Relaxed point defects in Bi2ZrO5 (Pnma)

Each is one defect in a periodic cell, named by the atoms that it adds and removes. Nearby atoms may have rearranged, and its site needn't be the most stable one. Unless it was free, the lattice is the bulk crystal's, which may come from another functional.

One interstitial P atom (Bi32O80PZr16, charge -3), loosely relaxed in r2SCAN:
129
Lattice="0 0 -12.5603 9.943 6.8454 -6.2801 9.943 -6.8454 -6.2801" pbc="T T T"
Bi 16.631 -0.02 -21.983
O 14.821 1.753 -21.379
O 19.032 -0.171 -20.986
O 16.459 -1.303 -19.877
O 16.932 1.713 -19.876
O 14.033 -3.227 -19.812
O 13.934 -0.148 -19.73
O 13.823 3.567 -19.702
Zr 14.87 1.732 -19.197
Bi 18.139 0.239 -18.914
Bi 11.695 -3.414 -18.792
Bi 11.684 0.038 -18.781
Bi 11.647 3.426 -18.774
Zr 14.893 -1.631 -18.483
O 9.982 -1.702 -18.337
O 9.991 5.188 -18.301
O 12.998 1.705 -17.962
O 12.835 -1.708 -17.814
O 15.711 0.259 -17.805
O 10.827 -3.601 -16.67
O 7.907 -1.697 -16.712
O 10.863 0.229 -16.727
O 10.849 3.268 -16.67
O 7.919 5.232 -16.73
O 8.188 -5.112 -16.578
O 8.189 1.797 -16.643
O 14.952 -1.648 -16.216
Zr 9.99 -1.662 -16.148
Zr 9.979 5.159 -16.11
Bi 6.684 0.068 -15.923
Bi 6.672 -3.395 -15.759
Bi 16.653 -0.055 -15.755
Bi 6.766 3.413 -15.833
Bi 13.101 -3.391 -15.625
Bi 13.218 0.018 -15.627
Bi 13.214 3.451 -15.62
Zr 10.011 1.76 -15.356
Zr 9.884 -5.094 -15.326
O 4.886 1.622 -15.2
O 14.851 1.677 -15.152
O 11.801 -1.713 -14.865
O 11.803 5.162 -14.856
O 9.108 -3.141 -14.753
O 9.308 -0.135 -14.827
O 9.151 3.64 -14.803
O 11.995 -5.108 -14.665
O 19.079 -0.242 -14.706
O 12.047 1.735 -14.7
O 6.818 2.367 -13.776
O 14.07 -3.227 -13.588
O 6.331 -2.223 -13.631
O 16.982 1.712 -13.603
O 4.079 -0.206 -13.493
O 14.044 -0.232 -13.541
O 14.075 3.621 -13.55
O 16.776 -1.696 -13.447
O 9.853 -5.08 -13.09
O 10.105 1.764 -13.083
Bi 7.855 -0.191 -13.036
Zr 4.982 1.739 -12.997
Zr 14.886 1.683 -12.941
Bi 8.221 -3.09 -12.675
Bi 8.109 3.795 -12.724
Bi 18.129 -0.061 -12.593
Bi 11.626 -0.094 -12.464
Bi 1.703 0.044 -12.484
Bi 11.693 3.362 -12.466
Bi 11.667 -3.526 -12.415
Zr 4.865 -1.774 -12.189
Zr 14.938 -1.721 -12.192
O 10.198 -1.824 -11.864
O 10.152 5.074 -11.915
O 3.122 1.746 -11.729
O 13.086 1.66 -11.711
O 5.858 0.131 -11.628
O 15.762 0.193 -11.646
O 5.814 3.312 -11.572
O 5.673 -3.682 -11.497
O 12.922 -1.781 -11.522
O 2.845 -1.723 -11.509
P 8.86 1.647 -11.456
O 7.899 -1.809 -10.391
O 0.866 0.24 -10.366
O 7.895 5.111 -10.417
O 10.87 -3.732 -10.319
O 11.058 0.09 -10.283
O 11.036 3.227 -10.307
O 8.106 -5.184 -10.245
O 4.981 -1.72 -9.961
O 15.002 -1.675 -9.953
O 7.795 1.666 -10.039
Zr 10.005 -1.782 -9.767
Zr 9.98 5.109 -9.782
Bi 6.708 -3.542 -9.519
Bi 6.582 -0.168 -9.472
Bi 6.521 3.439 -9.455
Bi 13.223 -3.457 -9.353
Bi 3.183 0.028 -9.352
Bi 13.215 -0.045 -9.351
Bi 13.171 3.402 -9.315
Zr 10.018 1.673 -9.08
Zr 9.948 -5.185 -8.989
O 4.923 1.689 -8.943
O 11.864 -1.8 -8.558
O 9.183 -0.236 -8.497
O 9.178 3.566 -8.496
O 11.794 5.128 -8.518
O 9.15 -3.278 -8.424
O 12.005 1.719 -8.357
O 12.026 -5.16 -8.348
O 4.105 -0.223 -7.328
O 7.02 1.716 -7.328
O 6.847 -1.776 -7.175
O 9.9 -5.164 -6.773
O 9.819 1.666 -6.79
Zr 4.932 1.703 -6.717
Bi 8.254 -0.053 -6.443
Bi 8.235 3.342 -6.425
Bi 8.213 -3.482 -6.34
Bi 1.727 -0.079 -6.165
Zr 5.005 -1.725 -5.939
O 5.784 0.192 -5.462
O 3.156 1.643 -5.42
O 5.778 3.213 -5.389
O 5.791 -3.627 -5.344
O 2.997 -1.646 -5.232
O 0.875 0.195 -4.079
O 5.132 -1.645 -3.69
Bi 3.257 -0.041 -3.041

One interstitial P atom (Bi32O80PZr16, charge -1), loosely relaxed in r2SCAN:
129
Lattice="0 0 -12.5603 9.943 6.8454 -6.2801 9.943 -6.8454 -6.2801" pbc="T T T"
Bi 16.665 -0.073 -22.064
O 14.887 1.772 -21.389
O 18.987 -0.189 -21.043
O 14.009 -3.201 -19.851
O 16.995 1.762 -19.86
O 16.602 -1.46 -19.797
O 14.018 3.665 -19.77
O 14.013 -0.156 -19.706
Zr 14.875 1.753 -19.214
Bi 18.107 0.084 -18.936
Bi 11.653 -3.388 -18.807
Bi 11.686 0.009 -18.709
Bi 11.705 3.456 -18.738
Zr 14.91 -1.673 -18.458
O 10 -1.68 -18.3
O 9.975 5.135 -18.339
O 13.076 1.767 -17.951
O 15.789 0.292 -17.875
O 12.833 -1.732 -17.797
O 7.869 -1.715 -16.77
O 7.859 5.162 -16.791
O 10.777 -3.621 -16.672
O 10.83 0.202 -16.658
O 8.074 1.69 -16.662
O 10.83 3.232 -16.712
O 8.09 -5.116 -16.566
O 14.941 -1.587 -16.254
Zr 9.945 5.132 -16.153
Zr 9.95 -1.709 -16.113
Bi 6.645 3.339 -15.855
Bi 6.697 -3.466 -15.8
Bi 6.682 -0.026 -15.844
Bi 16.615 0.167 -15.822
Bi 13.131 -3.436 -15.633
Bi 13.158 -0.02 -15.564
Bi 13.19 3.387 -15.578
Zr 9.928 1.735 -15.382
Zr 9.883 -5.108 -15.324
O 4.855 1.738 -15.25
O 14.793 1.69 -15.144
O 9.088 3.637 -14.944
O 11.738 5.142 -14.853
O 11.775 -1.753 -14.844
O 9.083 -0.175 -14.84
O 11.968 -5.13 -14.684
O 9.074 -3.186 -14.749
O 19.071 -0.219 -14.725
O 11.958 1.722 -14.649
O 6.918 1.682 -13.736
O 14.065 -3.239 -13.559
O 4.06 -0.183 -13.599
O 16.955 1.704 -13.591
O 6.737 -1.711 -13.45
O 14.015 -0.227 -13.5
O 14.041 3.605 -13.506
O 16.768 -1.721 -13.416
O 9.731 1.816 -13.211
O 9.863 -5.111 -13.106
Zr 4.891 1.749 -12.99
Zr 14.89 1.684 -12.922
Bi 8.225 0.071 -12.773
Bi 8.164 3.554 -12.83
Bi 18.155 -0.105 -12.669
Bi 8.141 -3.323 -12.646
Bi 11.593 -3.456 -12.474
Bi 1.709 0.048 -12.529
Bi 11.726 -0.044 -12.358
Bi 11.658 3.364 -12.406
Zr 4.939 -1.705 -12.19
Zr 14.944 -1.747 -12.188
O 10.06 -1.635 -11.958
O 9.989 4.975 -11.975
O 3.04 1.739 -11.762
O 5.862 -3.591 -11.619
O 5.486 0.2 -11.563
O 15.739 0.167 -11.616
O 13.121 1.694 -11.638
O 5.707 3.274 -11.647
O 2.875 -1.654 -11.517
O 12.887 -1.74 -11.547
P 7.772 1.887 -10.806
O 9.178 1.152 -10.553
O 10.773 -3.625 -10.387
O 7.9 -1.707 -10.439
O 0.84 0.226 -10.398
O 7.854 5.225 -10.405
O 8.105 -5.096 -10.3
O 10.961 3.218 -10.262
O 11.217 0.06 -10.186
O 4.985 -1.787 -9.953
O 15.014 -1.787 -9.978
Zr 9.967 -1.68 -9.769
Zr 9.95 5.107 -9.8
Bi 6.723 -3.28 -9.488
Bi 6.418 0.095 -9.502
Bi 13.152 -3.417 -9.363
Bi 3.109 -0.045 -9.366
Bi 13.282 -0.045 -9.283
Bi 13.234 3.472 -9.328
Bi 6.625 3.704 -9.313
Zr 9.902 -5.139 -9.047
O 4.855 1.661 -8.892
Zr 10.189 1.688 -8.875
O 11.796 5.177 -8.577
O 11.841 -1.796 -8.484
O 9.09 3.548 -8.467
O 11.969 -5.148 -8.418
O 9.095 -3.222 -8.444
O 9.286 -0.233 -8.348
O 12.152 1.697 -8.279
O 7.015 1.677 -7.351
O 4.064 -0.249 -7.256
O 6.81 -1.788 -7.132
O 9.859 -5.136 -6.825
Zr 4.904 1.669 -6.701
O 9.913 1.734 -6.703
Bi 8.215 -3.528 -6.352
Bi 8.209 -0.127 -6.42
Bi 8.245 3.278 -6.347
Bi 1.691 -0.037 -6.205
Zr 4.969 -1.736 -5.91
O 3.05 1.669 -5.501
O 5.769 0.179 -5.356
O 5.794 3.16 -5.358
O 5.802 -3.655 -5.306
O 2.892 -1.739 -5.257
O 0.786 0.18 -4.152
O 5.02 -1.716 -3.686
Bi 3.233 0.011 -3.089

One interstitial P atom (Bi32O80PZr16, charge +1), loosely relaxed in r2SCAN:
129
Lattice="0 0 -12.5603 9.943 6.8454 -6.2801 9.943 -6.8454 -6.2801" pbc="T T T"
Bi 16.616 -0.298 -21.706
O 14.797 1.835 -21.451
O 18.966 -0.257 -20.933
O 14.303 -3.076 -19.897
O 16.963 1.711 -19.871
O 14.144 -0.121 -19.841
O 14.148 3.724 -19.759
O 16.814 -1.565 -19.745
Zr 14.908 1.766 -19.184
Bi 11.549 -3.408 -18.797
Bi 11.716 -0.03 -18.763
Bi 18.191 0.101 -18.811
Bi 11.72 3.333 -18.673
Zr 14.966 -1.607 -18.45
O 10.058 -1.802 -18.367
O 9.938 4.749 -18.16
O 12.903 -1.659 -17.869
O 13.12 1.65 -17.948
O 15.792 0.276 -17.849
O 7.928 -1.787 -16.767
O 10.814 -3.711 -16.725
O 10.791 0.116 -16.68
O 7.816 5.163 -16.695
O 8.038 -5.288 -16.582
O 8.137 1.589 -16.614
O 10.927 3.049 -16.585
O 15.016 -1.689 -16.248
Zr 9.979 -1.788 -16.084
Zr 9.956 5.034 -16.027
Bi 6.737 3.193 -15.916
Bi 6.658 -3.666 -15.838
Bi 6.726 -0.219 -15.778
Bi 16.667 0.124 -15.717
Bi 13.17 -3.541 -15.57
Bi 13.219 -0.135 -15.596
Bi 13.087 3.285 -15.611
Zr 9.899 -5.239 -15.344
Zr 9.934 1.609 -15.307
O 4.964 1.659 -15.168
O 14.844 1.59 -15.138
O 19.07 -0.098 -14.883
O 9.112 -3.303 -14.775
O 11.787 -1.822 -14.842
O 9.026 3.543 -14.826
O 11.955 -5.188 -14.733
O 9.146 -0.29 -14.717
O 11.65 4.877 -14.738
O 12.022 1.585 -14.615
O 7.198 1.758 -13.695
O 16.912 1.684 -13.56
O 14.041 -3.331 -13.516
O 13.994 -0.292 -13.482
O 14.013 3.566 -13.456
O 6.838 -1.665 -13.393
O 16.696 -1.632 -13.365
O 4.03 0.027 -13.204
O 9.897 -5.187 -13.076
O 9.916 1.734 -13.099
Zr 5.249 1.932 -13.077
Zr 14.819 1.681 -12.969
Bi 0.891 -0.168 -12.85
Bi 8.212 -3.353 -12.7
Bi 8.352 3.493 -12.7
Bi 8.238 0.011 -12.612
Bi 11.653 -0.023 -12.497
Bi 11.623 -3.463 -12.418
Bi 11.725 3.403 -12.408
Bi 17.757 0.095 -12.283
Zr 14.886 -1.787 -12.176
O 10.018 -1.754 -12.056
O 10.035 5.17 -12.056
Zr 5.031 -1.695 -12.045
P 3.172 0.455 -11.872
O 3.487 2.014 -11.759
O 6.021 0.312 -11.675
O 6.019 3.353 -11.69
O 15.702 0.171 -11.57
O 13.061 1.618 -11.643
O 5.844 -3.575 -11.542
O 12.831 -1.787 -11.488
O 2.981 -2.011 -11.405
O 7.893 -1.703 -10.491
O 7.914 5.143 -10.479
O 10.766 -3.583 -10.366
O 0.621 0.084 -10.413
O 10.774 0.236 -10.417
O 8.048 -5.035 -10.273
O 8.143 1.82 -10.304
O 10.785 3.283 -10.34
O 14.958 -1.774 -9.945
O 5.109 -1.574 -9.917
Zr 9.954 -1.654 -9.809
Zr 9.973 5.212 -9.839
Bi 6.743 3.551 -9.576
Bi 6.712 -3.301 -9.481
Bi 6.727 0.156 -9.531
Bi 13.211 0.294 -9.411
Bi 13.237 -3.115 -9.276
Bi 3.294 -0.233 -9.235
Bi 13.208 3.724 -9.21
Zr 9.869 -5.029 -9.078
Zr 9.927 1.768 -9.05
O 4.813 1.525 -8.914
O 9.016 -3.142 -8.473
O 11.784 -1.639 -8.53
O 9.095 -0.168 -8.49
O 9.061 3.71 -8.463
O 11.723 5.298 -8.487
O 11.92 -5.166 -8.369
O 11.984 1.74 -8.379
O 6.97 1.6 -7.347
O 6.783 -1.717 -7.137
O 4.172 -0.277 -7.108
O 9.873 -4.938 -6.84
O 9.777 1.753 -6.848
Zr 4.966 1.621 -6.653
Bi 8.151 -3.331 -6.372
Bi 8.229 0.066 -6.38
Bi 8.229 3.47 -6.44
Bi 1.701 -0.046 -6.27
Zr 4.999 -1.751 -5.848
O 5.811 -3.701 -5.328
O 3.123 1.599 -5.322
O 5.771 3.147 -5.347
O 2.911 -1.718 -5.179
O 5.855 0.148 -5.246
O 0.912 0.264 -4.193
O 5.071 -1.799 -3.633
Bi 3.148 0.34 -3.274

One interstitial P atom (Bi32O80PZr16, charge +3), loosely relaxed in r2SCAN:
129
Lattice="0 0 -12.5603 9.943 6.8454 -6.2801 9.943 -6.8454 -6.2801" pbc="T T T"
Bi 16.715 0.121 -22.052
O 14.853 1.679 -21.424
O 19.045 -0.207 -20.988
O 14.055 -0.287 -19.856
O 14.061 -3.282 -19.806
O 16.952 1.606 -19.833
O 16.733 -1.686 -19.727
O 13.894 3.496 -19.703
Zr 14.869 1.622 -19.217
Bi 11.646 -0.189 -18.891
Bi 18.223 -0.019 -18.883
Bi 11.666 3.354 -18.685
Bi 11.674 -3.581 -18.65
Zr 14.916 -1.767 -18.488
O 10.032 -1.775 -18.341
O 10.031 5.161 -18.265
O 13.037 1.569 -17.927
O 12.88 -1.733 -17.795
O 15.626 0.12 -17.803
O 10.832 0.203 -16.81
O 7.93 -1.637 -16.702
O 7.902 5.131 -16.702
O 8.175 -5.189 -16.601
O 10.805 -3.596 -16.599
O 8.083 1.757 -16.643
O 10.846 3.277 -16.647
O 15.04 -1.895 -16.187
Zr 9.972 -1.663 -16.118
Zr 9.98 5.186 -16.061
Bi 6.587 0.138 -15.909
Bi 13.228 0.332 -15.937
Bi 6.694 -3.28 -15.796
Bi 6.647 3.52 -15.811
Bi 16.67 -0.158 -15.722
Zr 9.913 1.735 -15.565
Bi 13.165 -3.204 -15.505
Bi 13.17 3.666 -15.515
Zr 9.911 -5.108 -15.312
O 4.919 1.682 -15.183
O 14.806 1.774 -15.165
O 11.768 -1.591 -14.769
O 11.787 5.254 -14.815
O 9.045 -3.196 -14.729
O 19.033 -0.196 -14.705
O 9.361 -0.079 -14.741
O 11.94 1.67 -14.698
O 9.189 3.541 -14.702
O 11.97 -5.109 -14.62
O 6.466 -2.212 -13.621
O 7.071 1.658 -13.577
O 16.984 1.725 -13.63
O 14.083 -3.161 -13.491
O 16.742 -1.673 -13.453
O 4.1 -0.257 -13.531
O 14.056 -0.182 -13.531
O 14.038 3.697 -13.505
O 9.815 -5.126 -13.068
Bi 7.947 -0.36 -12.973
Zr 4.962 1.63 -12.969
Bi 11.895 -0.191 -12.911
Zr 14.889 1.759 -12.919
Bi 8.17 -3.545 -12.671
Bi 8.132 3.525 -12.739
Bi 18.167 0.115 -12.606
Bi 1.725 -0.118 -12.509
O 9.974 1.805 -12.516
Bi 11.614 -3.476 -12.388
Bi 11.738 3.413 -12.368
Zr 4.919 -1.83 -12.207
Zr 14.946 -1.663 -12.17
O 10.021 5.106 -11.976
O 10.044 -1.774 -11.946
O 5.892 0.034 -11.7
O 3.169 1.628 -11.661
O 13.125 1.732 -11.729
O 12.875 -1.703 -11.57
O 15.772 0.253 -11.588
O 5.854 3.144 -11.644
O 5.716 -3.751 -11.549
O 2.901 -1.727 -11.491
P 9.378 0.98 -11.347
O 7.844 -1.761 -10.454
O 10.554 0.431 -10.47
O 0.882 0.239 -10.366
O 8.552 1.899 -10.4
O 7.894 5.117 -10.421
O 8.085 -5.246 -10.305
O 10.81 -3.681 -10.342
O 10.979 3.296 -10.231
O 5.037 -1.759 -9.906
O 14.961 -1.687 -9.929
Zr 9.922 -1.779 -9.809
Zr 9.976 5.145 -9.785
Bi 6.65 -3.662 -9.558
Bi 6.557 3.327 -9.554
Bi 6.607 -0.309 -9.441
Bi 13.327 -0.008 -9.416
Bi 3.186 0.23 -9.411
Bi 13.151 -3.424 -9.293
Bi 13.188 3.437 -9.262
Zr 9.921 -5.168 -9.022
O 4.866 1.831 -8.902
O 11.767 -1.633 -8.689
Zr 10.036 1.842 -8.73
O 9.088 -3.23 -8.515
O 11.817 5.187 -8.483
O 9.134 -0.127 -8.434
O 9.188 3.68 -8.359
O 11.988 -5.145 -8.344
O 12.045 1.684 -8.346
O 6.778 -1.56 -7.299
O 4.111 -0.132 -7.274
O 7.035 1.779 -7.317
O 9.836 -5.07 -6.779
O 9.894 1.727 -6.655
Zr 4.927 1.767 -6.687
Bi 8.212 -3.332 -6.451
Bi 8.2 0.101 -6.396
Bi 8.16 3.555 -6.354
Bi 1.788 -0.024 -6.223
Zr 4.989 -1.664 -5.94
O 5.865 -3.531 -5.428
O 5.815 0.27 -5.358
O 3.13 1.7 -5.412
O 5.837 3.277 -5.306
O 2.959 -1.65 -5.22
O 0.874 0.197 -4.069
O 5.113 -1.659 -3.711
Bi 3.184 -0.006 -3.061

One interstitial P atom (Bi32O80PZr16, charge +5), loosely relaxed in r2SCAN:
129
Lattice="0 0 -12.5603 9.943 6.8454 -6.2801 9.943 -6.8454 -6.2801" pbc="T T T"
Bi 16.65 -0.016 -22.003
O 14.865 1.722 -21.449
O 19.03 -0.247 -20.909
O 14.016 -3.281 -19.867
O 14.099 -0.177 -19.796
O 16.996 1.715 -19.833
O 14.099 3.622 -19.795
O 16.753 -1.7 -19.65
Bi 11.69 -3.022 -19.357
Zr 14.93 1.72 -19.207
O 10.094 -5.137 -18.756
Bi 18.071 -0.023 -18.79
Bi 11.696 0.112 -18.666
Bi 11.688 3.345 -18.654
Zr 14.923 -1.72 -18.459
O 10.069 -1.719 -18.279
O 10.067 5.142 -18.271
O 12.85 -1.708 -17.925
O 13.106 1.719 -17.898
O 15.771 0.194 -17.84
P 10.938 -5.135 -17.486
O 7.907 -1.76 -16.754
O 7.906 5.185 -16.754
O 10.595 -6.377 -16.64
O 10.593 -3.89 -16.645
O 10.804 0.219 -16.631
O 8.137 1.698 -16.597
O 10.811 3.211 -16.623
O 8.018 -5.143 -16.367
O 14.956 -1.726 -16.232
Zr 9.949 -1.68 -16.055
Zr 9.952 5.112 -16.06
Bi 6.752 -0.014 -15.86
Bi 6.763 3.404 -15.878
Bi 6.7 -3.43 -15.74
Bi 16.564 -0.014 -15.739
Bi 13.251 -3.41 -15.603
Bi 13.182 0.005 -15.565
Bi 13.186 3.413 -15.556
O 4.935 1.719 -15.327
Zr 9.942 1.71 -15.31
O 14.854 1.707 -15.172
Zr 9.737 -5.133 -14.943
O 11.769 -1.788 -14.926
O 11.771 5.219 -14.922
O 9.102 -0.22 -14.764
O 9.095 3.647 -14.779
O 11.915 -5.126 -14.636
O 9.084 -3.171 -14.637
O 19.27 -0.122 -14.614
O 12.013 1.709 -14.639
O 7.007 1.709 -13.684
O 14.074 -3.216 -13.561
O 4.071 -0.127 -13.581
O 16.992 1.706 -13.556
O 14.087 -0.205 -13.517
O 14.082 3.608 -13.505
O 6.813 -1.686 -13.369
O 16.791 -1.674 -13.435
Bi 1.771 -0.371 -13.103
Zr 5.081 1.713 -13.071
O 9.85 1.722 -13.119
O 9.854 -5.125 -12.886
Zr 14.921 1.702 -12.896
Bi 8.272 0.006 -12.675
Bi 8.277 3.471 -12.695
Bi 18.1 -0.075 -12.617
Bi 11.644 -3.436 -12.542
Bi 8.146 -3.344 -12.535
Bi 11.704 -0.009 -12.418
Bi 11.707 3.378 -12.405
Zr 4.982 -1.682 -12.177
Zr 14.939 -1.716 -12.192
O 9.977 -1.64 -12.056
O 9.981 5.039 -12.066
O 5.824 -3.603 -11.566
O 2.909 -1.705 -11.639
O 15.781 0.175 -11.563
O 5.743 0.255 -11.61
O 13.107 1.688 -11.642
O 5.734 3.18 -11.62
O 12.865 -1.74 -11.542
O 2.492 1.713 -11.532
O 10.761 -3.59 -10.487
O 7.908 -1.767 -10.409
O 10.833 0.189 -10.36
O 10.832 3.226 -10.352
O 7.906 5.18 -10.416
O 8.033 -5.143 -10.261
O 8.117 1.699 -10.298
O 14.948 -1.804 -9.962
O 5.011 -1.687 -9.951
Zr 9.953 -1.703 -9.831
Zr 9.951 5.118 -9.834
Bi 6.717 3.377 -9.573
Bi 6.624 -3.447 -9.48
Bi 13.331 -3.43 -9.542
Bi 6.726 0.013 -9.548
Zr 9.955 -5.141 -9.294
Bi 3.321 -0.02 -9.337
Bi 13.251 0.066 -9.305
Bi 13.255 3.43 -9.292
Zr 9.961 1.707 -9.037
O 4.92 1.712 -8.912
O 11.828 -1.726 -8.568
O 11.823 5.166 -8.581
O 11.919 -5.164 -8.464
O 9.115 -0.216 -8.47
O 9.11 3.627 -8.478
O 12.029 1.714 -8.361
O 9.327 -3.315 -8.333
O 7.05 1.703 -7.354
O 4.141 -0.225 -7.295
O 6.847 -1.745 -7.148
O 9.862 1.71 -6.813
Zr 4.971 1.703 -6.7
Bi 8.25 0.015 -6.413
Bi 8.244 3.404 -6.43
Bi 8.148 -3.355 -6.347
Bi 1.684 -0.05 -6.296
Zr 4.994 -1.717 -5.911
O 5.815 0.207 -5.355
O 3.115 1.684 -5.445
O 5.831 3.21 -5.37
O 5.845 -3.611 -5.289
O 2.913 -1.689 -5.269
O 0.806 0.158 -4.231
O 4.999 -1.641 -3.687
Bi 3.37 0.102 -3.32

One interstitial P atom (Bi32O80PZr16, atomic moments summing to 0.7 μB), loosely relaxed in r2SCAN:
129
Lattice="0 0 -12.5603 9.943 6.8454 -6.2801 9.943 -6.8454 -6.2801" pbc="T T T"
Bi 16.656 -0.068 -22.087
O 14.885 1.768 -21.395
O 18.986 -0.194 -21.044
O 14.004 -3.194 -19.863
O 16.991 1.761 -19.853
O 16.612 -1.493 -19.8
O 14.039 3.675 -19.768
O 14.02 -0.159 -19.717
Zr 14.874 1.757 -19.216
Bi 18.103 0.08 -18.946
Bi 11.666 -3.374 -18.825
Bi 11.702 0.025 -18.695
Bi 11.724 3.479 -18.736
Zr 14.915 -1.68 -18.466
O 10.003 -1.683 -18.301
O 9.99 5.141 -18.342
O 15.787 0.279 -17.877
O 13.082 1.766 -17.949
O 12.841 -1.741 -17.795
O 7.871 -1.71 -16.771
O 7.86 5.164 -16.805
O 10.787 -3.624 -16.674
O 10.826 0.2 -16.652
O 8.085 1.695 -16.667
O 10.842 3.238 -16.71
O 8.088 -5.125 -16.575
O 14.944 -1.593 -16.226
Zr 9.942 5.136 -16.161
Zr 9.95 -1.717 -16.115
Bi 6.662 -0.021 -15.86
Bi 6.638 3.343 -15.86
Bi 6.696 -3.461 -15.803
Bi 16.627 0.182 -15.83
Bi 13.087 -3.448 -15.654
Bi 13.166 -0.021 -15.556
Bi 13.187 3.382 -15.575
Zr 9.932 1.736 -15.387
Zr 9.874 -5.115 -15.323
O 4.863 1.74 -15.256
O 14.798 1.673 -15.142
O 11.775 -1.766 -14.853
O 9.091 3.638 -14.948
O 11.741 5.132 -14.854
O 9.073 -3.195 -14.752
O 9.097 -0.185 -14.824
O 11.955 -5.126 -14.674
O 19.058 -0.223 -14.745
O 11.972 1.739 -14.66
O 6.935 1.722 -13.744
O 14.065 -3.244 -13.569
O 4.085 -0.178 -13.586
O 16.96 1.695 -13.596
O 6.763 -1.714 -13.453
O 16.739 -1.748 -13.472
O 14.009 -0.231 -13.496
O 14.042 3.599 -13.505
O 9.747 1.808 -13.21
O 9.851 -5.12 -13.102
Zr 4.9 1.763 -12.997
Zr 14.892 1.68 -12.923
Bi 8.19 3.574 -12.863
Bi 8.224 0.049 -12.813
Bi 18.157 -0.118 -12.692
Bi 8.158 -3.339 -12.641
Bi 11.598 -3.471 -12.484
Bi 1.711 0.062 -12.516
Bi 11.716 -0.042 -12.367
Bi 11.671 3.355 -12.395
Zr 14.925 -1.753 -12.19
Zr 4.965 -1.676 -12.19
O 10.024 -1.6 -11.971
O 9.997 4.982 -11.96
O 3.052 1.745 -11.762
O 5.852 -3.571 -11.602
O 12.869 -1.745 -11.551
O 5.617 0.233 -11.588
O 15.75 0.154 -11.631
O 13.125 1.691 -11.637
O 5.683 3.278 -11.643
O 2.903 -1.646 -11.51
P 7.703 1.927 -10.818
O 9.077 1.245 -10.513
O 10.761 -3.62 -10.401
O 7.902 -1.709 -10.415
O 0.844 0.226 -10.394
O 7.837 5.171 -10.378
O 8.104 -5.084 -10.31
O 10.968 3.209 -10.252
O 11.17 0.083 -10.2
O 14.999 -1.781 -9.985
O 5.023 -1.703 -9.933
Zr 9.962 -1.687 -9.772
Zr 9.939 5.09 -9.795
Bi 6.733 -3.289 -9.489
Bi 13.155 -3.418 -9.377
Bi 3.096 -0.052 -9.351
Bi 6.41 0.07 -9.435
Bi 13.27 -0.045 -9.285
Bi 13.239 3.468 -9.323
Bi 6.535 3.745 -9.24
Zr 9.907 -5.144 -9.051
O 4.864 1.64 -8.878
Zr 10.19 1.679 -8.847
O 11.794 5.173 -8.564
O 11.839 -1.794 -8.5
O 9.075 3.511 -8.484
O 11.965 -5.145 -8.419
O 9.097 -3.237 -8.44
O 9.285 -0.232 -8.348
O 12.159 1.699 -8.267
O 4.071 -0.258 -7.253
O 7.014 1.672 -7.342
O 6.812 -1.768 -7.147
O 9.85 -5.161 -6.819
Zr 4.897 1.667 -6.693
O 9.926 1.732 -6.696
Bi 8.22 -3.545 -6.354
Bi 8.226 -0.147 -6.404
Bi 8.249 3.247 -6.34
Bi 1.68 -0.051 -6.191
Zr 4.969 -1.74 -5.911
O 3.039 1.677 -5.506
O 5.79 3.162 -5.36
O 5.813 -3.655 -5.315
O 2.898 -1.738 -5.25
O 5.766 0.179 -5.35
O 0.794 0.174 -4.144
O 5.029 -1.715 -3.684
Bi 3.223 0.002 -3.075
